Relaxed structures: K3RbCdP2

In K3RbCdP2, every Cd atom was replaced by Mg, Zn, Hg or Pb. Each began in the structure of K3RbCdP2, and the atoms and the lattice relaxed within its symmetry.

K3RbCdP2 (R3m), relaxed in rSCAN (VASP):
{"group": "R3m", "cell": {"a": 5.732, "c": 27.594}, "sites": [["Cd", "3a", 0, 0, 0.0002], ["K", "3a", 0, 0, 0.2077], ["K", "3a", 0, 0, 0.3914], ["K", "3a", 0, 0, 0.6081], ["P", "3a", 0, 0, 0.0871], ["P", "3a", 0, 0, 0.9132], ["Rb", "3a", 0, 0, 0.7924]]}

K3RbMgP2 (R3m), relaxed in PBEsol (VASP):
{"group": "R3m", "cell": {"a": 5.702, "c": 27.405}, "sites": [["K", "3a", 0, 0, 0.2082], ["K", "3a", 0, 0, 0.3963], ["K", "3a", 0, 0, 0.6031], ["Mg", "3a", 0, 0, 0.0003], ["P", "3a", 0, 0, 0.0873], ["P", "3a", 0, 0, 0.9131], ["Rb", "3a", 0, 0, 0.7918]]}

K3RbZnP2 (R3m), relaxed in r2SCAN (VASP):
{"group": "R3m", "cell": {"a": 5.674, "c": 26.603}, "sites": [["K", "3a", 0, 0, 0.3834], ["K", "3a", 0, 0, 0.6176], ["K", "3a", 0, 0, 0.7916], ["P", "3a", 0, 0, 0.0823], ["P", "3a", 0, 0, 0.9173], ["Rb", "3a", 0, 0, 0.2081], ["Zn", "3a", 0, 0, 0.9997]]}

K3RbHgP2 (R3m), relaxed in PBEsol (VASP):
{"group": "R3m", "cell": {"a": 5.65, "c": 27.346}, "sites": [["Hg", "3a", 0, 0, 0.0002], ["K", "3a", 0, 0, 0.2075], ["K", "3a", 0, 0, 0.3886], ["K", "3a", 0, 0, 0.6107], ["P", "3a", 0, 0, 0.0874], ["P", "3a", 0, 0, 0.9127], ["Rb", "3a", 0, 0, 0.7929]]}

K3RbPbP2 (R3m), unstable to distortion according to a learned potential, relaxed in PBEsol (VASP):
{"group": "R3m", "cell": {"a": 5.643, "c": 29.187}, "sites": [["K", "3a", 0, 0, 0.3949], ["K", "3a", 0, 0, 0.6056], ["K", "3a", 0, 0, 0.7915], ["P", "3a", 0, 0, 0.0906], ["P", "3a", 0, 0, 0.9099], ["Pb", "3a", 0, 0, 0.0001], ["Rb", "3a", 0, 0, 0.2074]]}

K3RbPbP2 (R3m), unstable to distortion according to a learned potential, relaxed in rSCAN (VASP):
{"group": "R3m", "cell": {"a": 5.704, "c": 29.705}, "sites": [["K", "3a", 0, 0, 0.3957], ["K", "3a", 0, 0, 0.6047], ["K", "3a", 0, 0, 0.7918], ["P", "3a", 0, 0, 0.0905], ["P", "3a", 0, 0, 0.9099], ["Pb", "3a", 0, 0, 0.0001], ["Rb", "3a", 0, 0, 0.2073]]}

K3RbMgP2 (R3m), held on the lattice of K3RbCdP2, relaxed in r2SCAN (VASP):
{"group": "R3m", "cell": {"a": 5.727, "c": 27.592}, "sites": [["K", "3a", 0, 0, 0.3967], ["K", "3a", 0, 0, 0.6037], ["K", "3a", 0, 0, 0.7919], ["Mg", "3a", 0, 0, 0.9998], ["P", "3a", 0, 0, 0.086], ["P", "3a", 0, 0, 0.9138], ["Rb", "3a", 0, 0, 0.2081]]}

K3RbMgP2 (R3m), held on the lattice of K3RbCdP2, relaxed in PBEsol (VASP):
{"group": "R3m", "cell": {"a": 5.669, "c": 27.322}, "sites": [["K", "3a", 0, 0, 0.2082], ["K", "3a", 0, 0, 0.3962], ["K", "3a", 0, 0, 0.6032], ["Mg", "3a", 0, 0, 0.0003], ["P", "3a", 0, 0, 0.0874], ["P", "3a", 0, 0, 0.9129], ["Rb", "3a", 0, 0, 0.7918]]}
